Relaxed structures: amorphous Si70Sr24Al6 oxynitride with 68% N

A learned potential made each cell by melting and quenching, and DFT then relaxed it at 0 K.

A cell of the glass, with its volume free (Al3N39O18Si31Sr10), relaxed in r2SCAN+rVV10:
101
Lattice="10.88 0 0 0 10.88 0 0 0 10.88" pbc="T T T"
Sr 0.36 2.669 0.054
N 2.933 7.375 0.12
Si 3.265 9.141 0.104
O 9.321 1.013 0.31
N 0.31 6.221 0.495
N 5.924 6.045 0.592
O 8.543 5.352 0.749
Sr 7.411 8.485 1.136
Si 3.687 0.972 1.447
O 6.738 3.598 1.439
N 0.604 8.826 1.357
N 3.027 10.236 1.41
N 5.354 1.224 1.59
Si 7.174 5.191 1.609
N 4.069 3.758 1.689
Si 9.579 0.781 1.935
Si 0.216 7.264 1.869
N 0.484 0.757 2.115
Si 1.405 10.054 2.115
Si 5.495 2.792 2.223
N 8.844 10.214 2.328
N 1.056 3.781 2.383
O 9.487 7.283 2.394
Si 2.712 3.387 2.677
N 9.116 2.186 2.877
N 2.943 1.709 2.963
N 1.172 6.656 3.144
N 7.347 5.704 3.165
Al 10.611 2.966 3.451
Si 1.478 0.965 3.585
Si 1.19 5.076 3.55
Si 8.299 7.032 3.594
N 7.256 8.394 3.652
Si 8.169 9.841 3.803
N 1.828 10.22 3.808
Al 7.661 2.039 3.946
N 5.906 2.846 3.89
O 2.754 4.463 4.029
Sr 5.007 5.904 4.055
Sr 4.897 10.159 4.179
N 7.332 0.348 4.481
N 10.785 4.46 4.693
Sr 0.629 8.426 4.691
N 0.838 1.996 4.758
N 9.286 6.954 5.045
N 9.021 9.613 5.408
Si 5.928 3.007 5.599
O 7.593 2.844 5.726
Si 10.17 5.705 5.744
N 4.628 7.786 5.693
Sr 3.116 2.419 5.869
Si 0.372 3.189 5.979
O 5.064 4.286 6.045
Si 7.741 10.646 6.06
O 0.764 6.446 6.182
O 6.42 9.71 6.247
Si 9.037 8.146 6.337
N 3.749 10.506 6.498
O 5.373 1.758 6.569
Si 6.029 8.186 6.703
N 10.039 2.451 6.77
Sr 0.067 0.191 6.885
Si 3.755 8.856 6.851
N 1.507 3.833 7.044
Si 8.475 2.18 7.073
N 7.609 7.58 7.146
O 2.214 8.29 7.085
N 9.602 5.205 7.219
N 8.219 0.583 7.411
Sr 3.419 5.644 7.364
N 10.379 8.459 7.394
Si 0.841 7.458 7.544
Si 4.642 0.584 7.61
N 4.966 8.444 8.051
O 3.325 1.477 8.236
Al 0.376 4.758 8.201
O 7.865 3.132 8.294
Si 8.631 4.588 8.454
N 1.246 6.379 8.772
Si 7.813 7.339 8.879
N 5.514 0.128 8.961
N 7.301 5.575 9.006
O 0.905 0.842 9.273
Si 5.729 9.378 9.296
O 4.714 6.188 9.369
Si 2.511 0.819 9.513
N 9.953 4.43 9.589
N 7.305 8.776 9.571
O 2.749 10.04 9.695
O 9.23 7.136 9.783
Si 5.908 5.194 9.909
O 5.158 3.71 10.013
Sr 10.165 9.746 10.124
Sr 7.005 1.621 10.299
N 2.429 4.556 10.346
Si 1.784 6.128 10.425
Si 9.748 5.771 10.622
Si 3.632 3.528 10.848
Si 4.632 7.082 10.782
N 4.971 8.786 10.815
N 3.063 1.816 10.872

A cell of the glass, with its volume free (Al3N39O19Si31Sr11), relaxed in r2SCAN+rVV10:
103
Lattice="11.173 0 0 0 11.173 0 0 0 11.173" pbc="T T T"
O 4.127 6.674 0.17
Sr 10.599 4.177 0.466
Si 4.013 5.118 0.604
Si 5.266 1.103 0.921
N 0.921 2.037 0.969
Si 7.827 3.084 0.955
N 2.39 4.55 1.078
Si 0.476 0.351 1.237
O 2.008 10.741 1.389
N 6.354 2.301 1.558
Si 2.197 2.861 1.646
Sr 5.567 8.418 1.558
N 3.749 2.032 1.671
N 5.134 4.738 1.775
N 5.176 10.906 1.919
N 8.896 3.459 2.214
Si 5.013 3.178 2.269
Al 3.381 0.225 2.352
O 0.864 6.277 2.599
N 10.841 10.906 2.634
Si 2.02 5.179 2.654
N 8.24 0.679 3.15
N 7.704 9.409 3.095
Si 9.266 10.5 3.163
Al 6.579 10.963 3.227
N 1.785 3.431 3.31
Sr 7.125 5.319 3.309
Si 8.613 2.289 3.373
O 8.918 6.927 3.505
O 5.41 7.101 3.467
Sr 1.337 9.047 3.508
N 3.208 5.397 3.84
N 4.661 3.085 3.969
N 2.949 11.134 4.07
Si 8.416 8.28 4.209
N 7.367 2.907 4.432
Si 3.128 3.755 4.374
Sr 10.613 5.439 4.373
Si 4.388 6.425 4.471
O 9.789 2.542 4.564
N 9.65 9.543 4.6
N 5.735 0.612 4.813
Sr 0.787 1.265 4.808
O 5.158 9.414 4.782
Si 5.836 2.312 4.921
Si 4.26 10.852 5.054
N 3.414 7.424 5.48
Si 8.59 3.155 5.616
N 5.499 5.589 5.609
O 11.158 7.682 5.584
N 7.777 7.826 5.809
Si 10.703 9.284 5.895
N 8.95 4.702 6.025
Si 4.428 8.637 6.028
N 2.979 3.62 6.072
N 0.878 10.217 6.098
Sr 7.708 10.58 6.311
N 5.721 2.961 6.516
Si 6.535 6.752 6.491
Si 4.655 4.315 6.573
N 3.66 10.033 6.637
N 1.174 5.544 6.652
N 8.447 2.071 6.944
N 0.246 2.73 7.013
Al 2.779 6.535 6.997
Si 1.439 3.922 7.058
Si 0.346 6.958 7.06
O 5.466 7.936 7.098
O 9.761 9.176 7.224
Si 2.01 9.687 7.265
Si 8.64 7.843 7.447
Si 6.763 2.106 7.596
Si 8.952 5.295 7.59
N 1.664 7.937 7.695
O 6.323 0.578 7.768
Si 9.937 2.539 7.835
N 7.512 6.261 7.813
N 9.977 6.709 7.787
N 4.033 5.322 7.867
O 7.708 8.889 8.367
O 3.953 2.587 8.561
N 9.331 3.967 8.718
O 2.022 10.377 8.741
O 1.834 3.974 8.751
O 10.13 1.294 8.889
N 6.637 3 9.045
Si 3.45 4.142 8.952
Sr 5.028 10.243 9.025
Sr 1.48 1.365 9.488
Si 5.112 2.587 9.785
Si 8.096 3.457 9.835
Sr 6.187 6.189 9.957
Sr 0.276 8.904 9.963
Si 8.004 9.14 10
O 8.282 10.769 10.069
Si 9.475 0.693 10.339
N 4.346 4.09 10.392
N 5.025 1.075 10.472
O 9.239 8.257 10.451
O 6.529 8.76 10.582
N 8.711 2.158 10.881
N 10.851 11.126 10.966
N 7.741 4.491 11.118

A cell of the glass, with its volume free (Al2N38O17Si30Sr11), relaxed in r2SCAN+rVV10:
98
Lattice="10.9894 0 0 0 10.9894 0 0 0 10.9894" pbc="T T T"
N 2.185 4.005 0.231
Sr 4.875 8.234 0.241
Si 8.161 8.767 0.357
N 4.855 3.929 0.54
N 7.473 5.13 0.482
Sr 0.408 8.213 0.475
N 6.957 9.937 0.748
N 3.513 1.326 0.754
O 1.149 10.59 0.79
Sr 9.784 4.587 0.975
Si 3.552 5.166 1.019
Si 6.147 4.769 1.43
N 4.983 6.071 1.593
N 8.991 8.031 1.679
N 6.172 1.423 1.92
Si 4.488 1.091 2.212
Si 6.608 10.737 2.182
N 9.211 2.298 2.302
N 2.538 5.474 2.434
N 4.888 10.421 2.635
O 1.165 7.926 2.85
Al 7.415 2.455 2.857
N 6.625 4.078 2.912
Si 8.337 7.252 3.002
N 0.96 2.693 3.14
Si 5.063 6.735 3.138
N 3.866 7.932 3.137
Si 1.625 4.328 3.323
O 9.089 5.82 3.338
N 6.75 6.789 3.373
Si 2.363 7.02 3.425
Sr 10.655 9.655 3.408
O 3.688 1.688 3.505
N 7.721 10.574 3.497
Si 10.259 2.365 3.619
O 0.386 5.286 3.679
Si 4.499 9.33 3.896
Si 2.273 2.171 4.2
Si 6.542 5.185 4.175
Si 10.024 5.204 4.54
N 4.903 5.642 4.506
N 8.686 8.228 4.486
N 10.037 0.909 4.683
N 2.591 3.796 4.667
Si 8.327 0.599 4.829
N 7.422 2.043 4.835
Si 7.396 9.423 4.795
N 9.764 3.56 4.868
N 5.78 9.04 4.961
O 3.419 9.953 4.959
N 2.447 6.532 5.087
N 1.7 1.007 5.23
Si 3.434 5.161 5.229
N 7.348 4.826 5.585
Si 8.184 3.322 5.676
Si 8.888 7.364 5.896
N 0.691 9.782 5.91
Si 2.247 10.513 5.889
Si 0.138 0.483 5.973
N 9.981 6.083 6.031
N 7.926 10.478 6.06
Sr 5.435 0.494 6.154
O 3.866 4.796 6.834
Sr 5.227 7.227 6.787
Sr 1.296 7.497 6.954
N 7.794 7.3 7.104
Al 8.156 5.422 7.17
N 8.506 3.455 7.338
O 2.221 2.71 7.432
N 2.874 10.987 7.474
N 0.14 1.086 7.564
Sr 10.914 3.628 7.569
O 3.395 8.345 7.892
Si 3.121 3.933 8
Si 1.753 1.211 8.106
O 5.368 10.152 8.279
Sr 7.893 9.436 8.389
Si 3.73 9.82 8.495
O 1.973 5.018 8.595
Si 8.203 3.467 9.02
O 8.254 5.263 8.988
N 4.014 3.226 9.234
O 5.753 5.53 9.392
N 6.722 2.883 9.5
N 1.913 1.443 9.82
O 9.557 3.078 9.831
Si 5.458 3.929 9.896
Si 7.226 6.072 10.116
N 3.367 9.982 10.142
Si 1.764 5.34 10.242
N 7.304 7.726 10.235
Sr 5.708 0.76 10.308
O 0.326 6.013 10.394
O 9.365 9.562 10.474
Si 2.994 2.628 10.631
O 2.994 6.317 10.804
Si 2.43 0.142 10.932
Sr 10.189 0.97 10.976

A cell of the glass, with its volume free (Al2N38O18Si31Sr10), relaxed in r2SCAN+rVV10:
99
Lattice="11.0994 0 0 0 11.0994 0 0 0 11.0994" pbc="T T T"
O 0.109 10.67 0.013
N 5.426 4.043 0.437
Si 0.502 5.517 0.445
O 6.911 0.221 0.617
N 8.028 5.294 0.681
Sr 2.1 0.616 0.918
N 9.356 7.882 0.933
Si 5.296 0.047 0.95
Sr 9.892 2.437 1.139
O 2.867 3.326 1.338
Si 2.475 7.701 1.269
O 4.686 1.518 1.407
Si 4.488 3.149 1.435
N 0.836 7.031 1.407
N 0.256 4.255 1.469
O 2.496 9.286 1.849
N 4.141 7.493 2.163
Si 1.541 3.596 2.304
Si 10.308 7.446 2.273
Sr 7.853 9.639 2.256
N 5.176 10.209 2.311
Si 8.206 5.29 2.433
O 8.467 3.663 2.724
Si 3.961 9.154 2.72
O 1.042 2.119 2.794
N 6.537 5.612 2.877
O 4.798 3.337 3.03
N 9.451 6.214 3.131
Si 5.367 6.851 3.279
N 10.283 8.794 3.391
O 2.056 4.471 3.662
Si 5.622 4.499 3.817
O 6.236 8.115 3.769
N 7.991 0.883 4.085
Sr 5.306 0.979 4.086
Al 8.112 2.742 4.144
N 4.499 5.723 4.279
O 3.547 9.346 4.299
N 1.922 7.104 4.438
Si 10.964 9.726 4.508
Si 2.801 5.682 4.585
N 6.61 3.561 4.796
Sr 1.198 2.724 5.296
Sr 10.728 6.462 5.306
Si 2.494 8.472 5.26
O 3.473 1.705 5.38
N 10.33 10.986 5.407
Si 8.961 0.899 5.476
N 9.405 2.624 5.596
N 1.113 9.482 5.612
Sr 7.353 8.681 5.708
N 2.614 5.228 6.278
Si 6.356 3.387 6.435
O 5.838 10.229 6.643
N 5.743 1.82 6.715
Si 0.466 10.768 6.707
N 3.135 8.078 6.765
Si 3.996 1.73 6.885
Si 9.314 3.714 6.887
N 8.245 0.373 6.972
N 1.231 1.079 6.978
N 5.318 4.524 7.145
Si 6.552 0.43 7.293
N 7.729 4.065 7.281
Si 2.516 6.642 7.306
N 10.601 4.561 7.428
Si 3.664 4.519 7.517
N 6.807 6.984 7.621
N 3.114 2.945 7.831
N 9.671 7.138 7.845
Si 6.642 5.321 7.936
N 3.574 0.564 8.16
N 10.768 10.359 8.22
Sr 4.805 8.673 8.269
O 8.124 9.271 8.315
Si 9.055 10.647 8.273
Si 2.016 1.611 8.351
Si 8.189 7.602 8.423
Si 10.672 5.935 8.498
N 1.19 6.639 8.457
N 3.618 5.906 8.595
N 6.307 0.528 9.002
Si 4.681 0.407 9.383
O 6.704 4.989 9.537
Si 10.935 0.382 9.719
N 9.18 0.543 9.673
N 1.081 1.538 9.734
Si 2.393 6.306 9.714
O 7.878 7.317 10.01
Sr 0.138 8.502 10.168
Al 7.545 1.053 10.276
N 10.371 5.911 10.286
O 1.812 5.12 10.632
O 7.782 2.738 10.742
N 2.898 7.574 10.712
N 4.272 10.75 10.758
Si 6.984 4.139 10.938
Sr 5.292 6.504 11.084
Si 8.915 6.582 11.059

A cell of the glass, with its volume free (Al3N39O19Si31Sr11), relaxed in r2SCAN+rVV10:
103
Lattice="11.0864 0 0 0 11.0864 0 0 0 11.0864" pbc="T T T"
Sr 2.522 5.112 0.123
Si 7.792 4.432 0.228
Sr 3.339 8.643 0.191
O 5.073 1.933 0.346
Si 9.994 5.21 0.275
Si 0.036 7.892 0.34
N 9.21 0.6 0.601
N 6.413 5.429 0.562
Si 4.413 0.459 0.702
N 0.979 1.18 0.82
O 10.575 9.357 0.901
N 5.513 10.271 0.855
N 7.872 9.285 1.038
N 1.501 7.458 1.145
N 9.095 4.118 1.245
N 10.32 6.565 1.226
Si 9.241 10.135 1.477
Si 5.692 6.095 1.942
N 3.945 6.257 2.04
Si 6.487 9.385 1.983
N 3.504 0.702 2.2
Si 0.669 6.533 2.331
Si 1.742 1.142 2.357
O 1.265 4.944 2.405
N 5.871 7.836 2.437
Sr 9.823 2.216 2.691
O 3.444 9.072 2.702
Si 4.198 7.683 3.042
N 9.435 10.592 3.079
N 1.272 2.39 3.307
N 5.857 5.074 3.302
Sr 8.55 5.838 3.278
O 1.543 10.816 3.321
Sr 5.527 2.589 3.44
Si 3.159 10.52 3.369
O 6.731 10.141 3.474
Si 1.675 3.926 3.691
Si 4.248 5.489 3.71
O 8.158 3.644 3.949
O 3.317 4.159 3.879
N 0.279 6.894 3.926
Si 8.144 10.82 4.105
O 7.715 1.313 4.243
N 3.975 6.965 4.555
Sr 10.654 9.16 4.838
O 3.786 10.45 4.851
Si 8.179 2.638 5.175
N 0.984 4.383 5.206
O 8.688 7.553 5.159
Si 0.261 6.036 5.386
O 9.838 2.427 5.547
Sr 6.474 8.649 5.555
O 8.515 10.294 5.575
N 4.638 2.144 5.763
N 9.779 5.195 5.778
Al 4.451 0.404 6.136
Si 10.711 3.76 6.116
O 7.163 5.819 6.274
Si 8.696 6.417 6.292
N 7.351 2.741 6.601
Sr 2.861 8.035 6.597
O 5.96 10.793 6.708
N 0.608 6.92 6.777
Si 5.684 2.8 6.91
O 5.064 4.428 7.052
Sr 2.686 2.996 7.233
Si 5.885 5.841 7.316
N 5.202 7.387 7.368
Sr 9.475 0.308 7.527
O 3.354 0.265 7.558
N 10.873 9.375 7.56
N 0.002 3.463 7.711
N 9.081 6.911 7.901
Si 10.683 7.679 7.952
Sr 8.59 3.976 8.28
Al 6.105 0.222 8.378
N 5.442 2.031 8.52
N 6.678 5.594 8.84
Si 5.432 8.05 8.948
N 2.398 9.183 8.881
Si 3.518 10.41 8.902
Si 0.746 9.523 8.987
N 5.109 9.78 9.104
Si 7.976 6.769 9.253
Si 0.223 3.18 9.354
N 7.571 0.239 9.527
N 1.795 2.595 9.635
N 7.086 8.178 9.552
N 0.012 8.01 9.697
N 0.555 11.075 9.74
N 9.953 2.119 9.871
N 4.538 6.957 10.029
Si 5.597 2.715 10.06
O 4.745 4.155 10.105
Si 5.535 5.636 10.148
N 8.712 5.589 10.293
N 3.322 0.22 10.443
Si 1.866 1.081 10.357
Si 8.348 1.495 10.41
O 0.129 4.536 10.416
N 7.301 2.941 10.507
Al 6.949 9.775 10.525
Si 10.686 0.838 10.894

A cell of the glass, with its volume free (Al3N39O18Si31Sr10), relaxed in r2SCAN+rVV10:
101
Lattice="11.0286 0 0 0 11.0286 0 0 0 11.0286" pbc="T T T"
N 2.232 5.226 0.017
N 0.514 3.395 0.058
N 4.983 5.461 0.263
Si 10.013 2.677 0.51
Sr 9.432 6.877 0.461
O 7.23 0.971 0.61
Si 1.307 1.716 0.606
Si 4.551 8.845 0.893
O 4.951 2.696 0.968
O 5.916 7.876 1.242
Si 1.614 4.312 1.317
Sr 1.569 9.382 1.261
N 7.571 5.732 1.385
Si 6.012 6.237 1.416
N 10.79 1.469 1.496
O 9.192 3.642 1.473
N 2.295 2.725 1.695
N 9.036 9.968 2.003
Al 7.563 0.183 2.146
Si 3.921 2.55 2.245
N 3.785 9.311 2.344
Si 8.285 4.649 2.437
Si 9.968 0.378 2.544
N 10.639 7.727 2.508
N 1.02 5.185 2.603
O 6.185 10.384 2.67
O 3.999 1.02 2.895
O 5.48 5.955 3.014
Si 4.633 10.539 3.101
N 8.609 1.216 3.209
N 7.149 3.666 3.326
Si 10.825 6.221 3.266
Si 9.989 9.076 3.272
N 0.171 10.393 3.336
N 4.165 3.683 3.465
N 9.423 5.327 3.494
Sr 10.895 3.13 3.692
Si 5.657 4.4 3.695
Si 7.666 2.218 4.307
Sr 2.759 5.757 4.426
Sr 6.063 8.077 4.619
O 0.404 6.646 4.784
O 4.805 10.252 4.755
N 6.23 1.609 5.037
Si 0.223 10.371 5.089
N 9.833 9.264 5.186
O 10.876 0.939 5.294
N 8.948 2.816 5.26
O 5.884 4.844 5.276
Sr 3.328 2.313 5.411
O 1.451 3.862 5.622
Sr 8.353 5.068 5.772
Si 5.545 0.338 5.867
N 1.569 10.14 6.099
Si 9.832 1.803 6.21
N 4.455 6.854 6.234
Si 0.328 6.717 6.406
N 7.703 7.603 6.5
Si 5.151 5.38 6.63
O 1.91 6.839 6.715
O 6.64 10.515 6.746
Si 9.076 8.618 6.787
Si 3.061 10.151 6.808
N 4.101 0.447 6.885
O 3.988 4.227 6.931
N 10.643 5.281 7.037
Si 0.703 3.922 7.076
N 8.956 1.045 7.403
N 10.915 2.496 7.403
N 10.398 7.686 7.443
Si 3.32 7.224 7.455
Si 7.804 10.971 7.809
N 6.301 5.473 7.865
N 3.391 8.894 7.924
Si 7.053 7.083 8.002
O 8.423 3.822 8.058
N 8.715 9.595 8.204
Si 9.992 6.22 8.422
Al 9.434 2.498 8.457
N 1.708 4.131 8.453
Si 3.387 4.408 8.494
Sr 0.132 10.866 8.538
N 3.54 6.145 8.821
Si 7.398 4.679 8.942
O 6.086 8.04 8.909
N 8.312 6.29 9.007
O 7.039 0.741 9.13
Al 4.495 8.701 9.446
Sr 4.056 0.937 9.643
N 4.149 3.421 9.555
N 10.826 5.809 9.796
Si 1.014 4.696 9.926
N 9.219 2.056 10.19
N 6.832 3.502 10.169
Si 7.516 1.865 10.326
Sr 7.34 9.553 10.539
N 1.701 0.476 10.626
Si 3.555 6.223 10.581
N 4.999 9.949 10.699
Si 5.203 3.811 10.77
N 3.509 7.865 10.923
